Relaxed structures from a DFT study of GaEt3 adsorbed on a free monolayer of h-BN

They can include metastable forms and reference structures, such as a clean host or a free molecule. Learned potentials proposed many of the starting structures, and made any amorphous part.

A slab (B25C6GaH15N25), relaxed in r2SCAN+rVV10 with the first atom held:
72
Lattice="12.5026 0 0 -6.2513 10.8276 0 0 0 21" pbc="T T F"
B 0 1.444 5.028
N 1.251 0.726 5.006
N 3.751 0.727 4.99
N 6.252 0.727 4.992
N 8.753 0.727 4.989
N 11.253 0.727 4.986
B 2.502 1.449 4.993
B 5.002 1.449 4.988
B 7.502 1.448 4.988
B 10.003 1.448 4.991
N 2.501 2.892 4.977
N 5.002 2.892 4.977
N 7.502 2.892 4.979
N 10.003 2.893 4.994
B -1.253 3.617 5.015
B 1.255 3.615 5.016
B 3.752 3.614 4.972
B 6.252 3.614 4.976
B 8.751 3.615 4.977
N -1.249 5.057 4.97
N 1.251 5.057 4.989
N 3.752 5.058 4.965
N 6.252 5.058 4.972
N 8.752 5.058 4.964
B -2.5 5.78 4.969
B 0 5.78 4.982
B 2.503 5.78 4.976
B 5.002 5.779 4.971
B 7.502 5.779 4.971
N -2.5 7.223 4.975
N 0.001 7.223 4.982
N 2.501 7.223 4.979
N 5.002 7.223 4.975
N 7.502 7.223 4.975
B -3.75 7.944 4.979
B -1.25 7.945 4.984
B 1.251 7.945 4.986
B 3.752 7.945 4.979
B 6.252 7.945 4.977
N -3.75 9.388 4.987
N -1.25 9.388 4.992
N 1.251 9.389 4.991
N 3.752 9.389 4.982
N 6.252 9.389 4.978
B -5 10.109 4.989
B -2.5 10.11 4.992
B 0.001 10.11 4.993
B 2.502 10.11 4.989
B 5.002 10.11 4.982
N 0.001 2.892 5.082
H 2.696 4.333 7.536
H -2.574 4.566 7.537
H 10.437 1.607 7.582
H 2.168 1.793 7.588
H -0.107 5.369 7.575
H 6.119 10.704 7.555
Ga -0.004 2.926 8.293
C 11.728 0.067 8.419
C 11.155 1.483 8.4
C 1.917 2.484 8.4
H 3.912 3.4 8.403
C 2.856 3.69 8.405
C -0.579 4.812 8.392
C -2.092 5.028 8.402
H -2.364 6.089 8.395
H 4.697 10.126 8.417
H 10.571 1.67 9.31
H 2.05 1.893 9.315
H 2.695 4.316 9.286
H -2.55 4.582 9.287
H -0.128 5.226 9.303
H 6.093 10.727 9.306

A slab (B25C6GaH15N25), relaxed in r2SCAN+rVV10 with the first atom held:
72
Lattice="12.5026 0 0 -6.2513 10.8276 0 0 0 21" pbc="T T F"
B 0 1.444 5.028
N 3.755 0.721 5.019
N 6.255 0.721 5.032
N 8.756 0.721 5.028
N 11.256 0.721 5
B 2.507 1.445 5.032
B 5.006 1.443 5.029
B 7.506 1.443 5.039
B 10.005 1.443 5.021
N 0.004 2.886 5.012
N 2.504 2.886 5.002
N 5.004 2.886 5.039
N 7.505 2.886 5.05
N 10.006 2.886 5.035
B -1.247 3.609 5.024
B 1.254 3.609 5.007
B 3.755 3.609 5.024
B 6.255 3.608 5.05
B 8.755 3.608 5.048
N -1.247 5.052 5.029
N 1.254 5.052 5.009
N 3.754 5.052 5.03
B -2.497 5.774 5.039
B 0.004 5.774 5.022
B 2.504 5.774 5.023
B 5.005 5.773 5.04
N -2.497 7.218 5.031
N 0.004 7.217 5.026
N 2.504 7.217 5.026
N 5.005 7.217 5.032
N 7.505 7.218 5.04
B -3.747 7.939 5.026
B -1.247 7.939 5.024
B 1.254 7.939 5.026
B 3.754 7.939 5.024
B 6.255 7.938 5.03
N -3.747 9.383 5.005
N -1.247 9.383 5.013
N 1.254 9.383 5.026
N 3.755 9.383 5.012
N 6.255 9.383 5.018
B -4.997 10.101 5.033
B -2.497 10.104 5.012
B 0.004 10.105 5.025
B 2.504 10.105 5.023
B 5.004 10.105 5.009
N 1.254 0.721 5.078
N 6.255 5.052 5.051
N 8.756 5.052 5.05
B 7.505 5.774 5.05
H -0.874 1.963 7.584
H 3.378 1.972 7.595
H 1.55 3.808 7.631
H -4.994 9.11 7.591
H -2.49 9.771 7.632
H 4.689 10.295 7.633
Ga 1.252 0.739 8.304
C -0.643 1.289 8.416
C 2.672 2.108 8.422
C -4.524 9.651 8.419
C 10.852 0.141 8.488
H 9.816 0.495 8.514
C 2.176 3.552 8.49
H 2.997 4.276 8.518
H -2.812 8.283 8.515
C -3.026 9.356 8.489
H -0.723 1.92 9.31
H 3.254 1.865 9.321
H -5.028 9.268 9.317
H 1.566 3.722 9.38
H -2.575 9.797 9.381
H 4.756 10.359 9.381

A slab (B25C6GaH15N25), relaxed in r2SCAN+rVV10 with the first atom held:
72
Lattice="12.5026 0 0 -6.2513 10.8276 0 0 0 21" pbc="T T F"
B 0 1.444 5.028
N 1.25 0.721 5.031
N 3.751 0.722 5.038
N 6.251 0.722 5.037
N 8.752 0.722 5.016
N 11.253 0.722 5.008
B 2.501 1.444 5.037
B 5.001 1.444 5.04
B 7.501 1.444 5.031
B 10.002 1.444 5.019
N 0 2.887 5.04
N 2.501 2.887 5.037
N 5.001 2.887 5.037
N 7.501 2.887 5.035
N 10.002 2.887 5.033
B -1.25 3.609 5.041
B 1.25 3.609 5.038
B 3.751 3.609 5.03
B 6.251 3.609 5.035
B 8.752 3.609 5.037
N -1.25 5.053 5.045
N 1.25 5.053 5.032
N 3.751 5.053 5.014
N 6.251 5.053 5.027
N 8.752 5.053 5.037
B -2.5 5.775 5.039
B 0 5.774 5.039
B 2.5 5.774 5.017
B 5.001 5.773 5.018
B 7.502 5.775 5.024
N -2.5 7.218 5.032
N 0 7.218 5.037
N 2.5 7.218 5.003
N 5 7.219 5.018
N 7.502 7.218 5.004
B -3.75 7.94 5.018
B -1.25 7.94 5.037
B 1.25 7.94 5.024
B 3.749 7.939 5.011
B 6.253 7.939 5.012
N -3.75 9.384 5.016
N -1.25 9.384 5.035
N 1.251 9.384 5.028
N 3.752 9.384 5.02
N 6.251 9.383 5.021
B -4.999 10.106 5.021
B -2.5 10.106 5.031
B 0 10.106 5.035
B 2.5 10.107 5.02
B 5.001 10.108 5.014
H 12.3 0.001 7.627
H 9.753 0.471 7.631
H 3.453 6.07 7.627
H 6.328 6.673 7.624
H 2.59 8.512 7.623
H -4.494 8.643 7.629
H 10.684 1.747 8.409
H 1.882 6.24 8.405
H -3.855 7.199 8.408
Ga 4.988 8.67 8.432
C 10.417 0.687 8.472
C 2.934 6.537 8.469
C 6.46 7.356 8.472
C 7.863 7.961 8.47
C 3.113 8.055 8.471
C 5.391 10.602 8.474
H 9.822 0.556 9.379
H 3.344 6.086 9.376
H 6.313 6.726 9.358
H -4.455 8.542 9.377
H 2.641 8.497 9.357
H 6.01 10.789 9.361
